Relaxed structures: amorphous Si50K26P24 oxide

A learned potential made each cell by melting and quenching, and DFT then relaxed it at 0 K.

A cell of the glass, with its volume free (K10O61P8Si18), relaxed in r2SCAN+rVV10:
97
Lattice="11.8582 0 0 0 11.8582 0 0 0 11.8582" pbc="T T T"
O 6.376 0.874 0.095
K 1.627 0.807 0.185
P 5.07 1.81 0.352
O 10.442 0.092 0.508
K 0.278 4.014 0.521
O 8.741 2.083 0.568
O 5.541 3.2 0.584
K 7.023 5.359 0.805
O 2.759 10.275 0.879
O 11.016 7.377 1.04
Si 9.717 1.171 1.588
O 9.872 5.22 1.556
O 4.484 1.191 1.723
O 8.566 7.448 1.664
P 9.806 6.665 1.901
O 10.964 2.158 2.003
O 1.494 2.609 2.421
K 0.326 9.492 2.436
K 7.818 10.033 2.56
O 0.593 0.25 2.829
O 9.004 0.466 2.775
P 0.391 1.75 2.985
O 7.438 4.344 3.115
P 5.114 0.974 3.182
O 6.284 2.11 3.153
O 5.742 11.497 3.24
O 10.285 6.835 3.419
K 3.018 10.778 3.419
P 6.42 3.513 3.76
O 4.99 4.215 3.79
O 2.278 8.425 3.933
K 9.961 3.978 4.013
O 4.109 1.342 4.208
O 10.226 9.374 4.261
O 11.808 2.134 4.388
O 5.696 6.668 4.497
O 8.092 7.811 4.607
Si 9.736 7.936 4.558
Si 4.646 5.472 4.832
O 3.148 6.025 4.881
K 10.379 11.818 4.928
Si 2.642 7.619 5.202
K 2.29 2.999 5.255
O 6.831 3.221 5.269
Si 6.961 7.076 5.448
O 10.167 7.303 6.044
O 7.512 5.667 6.085
O 3.85 8.249 6.16
O 5.063 4.779 6.263
O 1.42 7.543 6.293
Si 6.628 4.356 6.446
O 10.425 4.818 6.522
O 6.409 8.012 6.658
P 10.353 6.166 7.08
Si 4.918 8.025 7.32
Si 0.871 7.744 7.764
O 7.019 3.731 7.859
O 11.569 6.607 7.948
O 2.24 2.092 7.961
O 4.718 6.614 8.119
O 0.159 9.205 8.053
O 9.209 6.356 8.154
O 1.684 4.547 8.377
O 4.843 9.188 8.466
P 1.657 3.149 8.834
K 3.817 0.233 8.896
O 1.943 7.505 8.937
O 9.505 9.159 8.936
Si 11.069 9.514 9.326
Si 7.04 3.948 9.466
Si 4.855 6.159 9.665
O 5.738 4.83 9.845
Si 9.091 6.168 9.769
O 6.968 9.61 9.901
O 10.967 11.022 9.929
O 8.295 4.805 10.013
Si 5.464 9.039 9.974
O 1.055 2.761 10.133
O 7.202 2.525 10.15
Si 8.434 9.009 10.165
O 2.257 10.49 10.246
O 3.434 5.878 10.371
Si 2.281 7.003 10.429
O 8.282 7.414 10.41
O 5.507 7.467 10.41
O 8.592 0.376 10.484
O 10.477 6.067 10.572
O 11.51 8.525 10.555
O 4.596 9.935 11.004
Si 9.801 11.31 11.053
O 4.062 1.506 11.16
Si 7.732 1.507 11.298
O 1.03 6.42 11.274
Si 11.429 7.122 11.343
O 2.835 8.252 11.295
P 3.008 9.829 11.347
O 9.094 9.851 11.395
